Relaxed structures from a DFT study of gaseous InF2I; name: difluoroiodoindium

They can include metastable forms and fragments. An ion may have rearranged or come apart. Learned potentials proposed many of the starting structures.

The cation of InF2I (2 F, 1 I and 1 In atoms, charge +1, doublet), relaxed in ωB97X-D3(BJ):
4
pbc="F F F"
In 0.241 0.241 -0.307
F -0.396 -0.312 -1.991
F 1.376 1.305 0.755
I -1.221 -1.234 1.543

The anion of InF2I (2 F, 1 I and 1 In atoms, charge -1, doublet), relaxed in ωB97X-D3(BJ):
4
pbc="F F F"
In -0.336 0.561 -0.061
F -0.147 -0.126 -1.949
F 1.532 1.125 0.45
I -1.049 -1.559 1.559
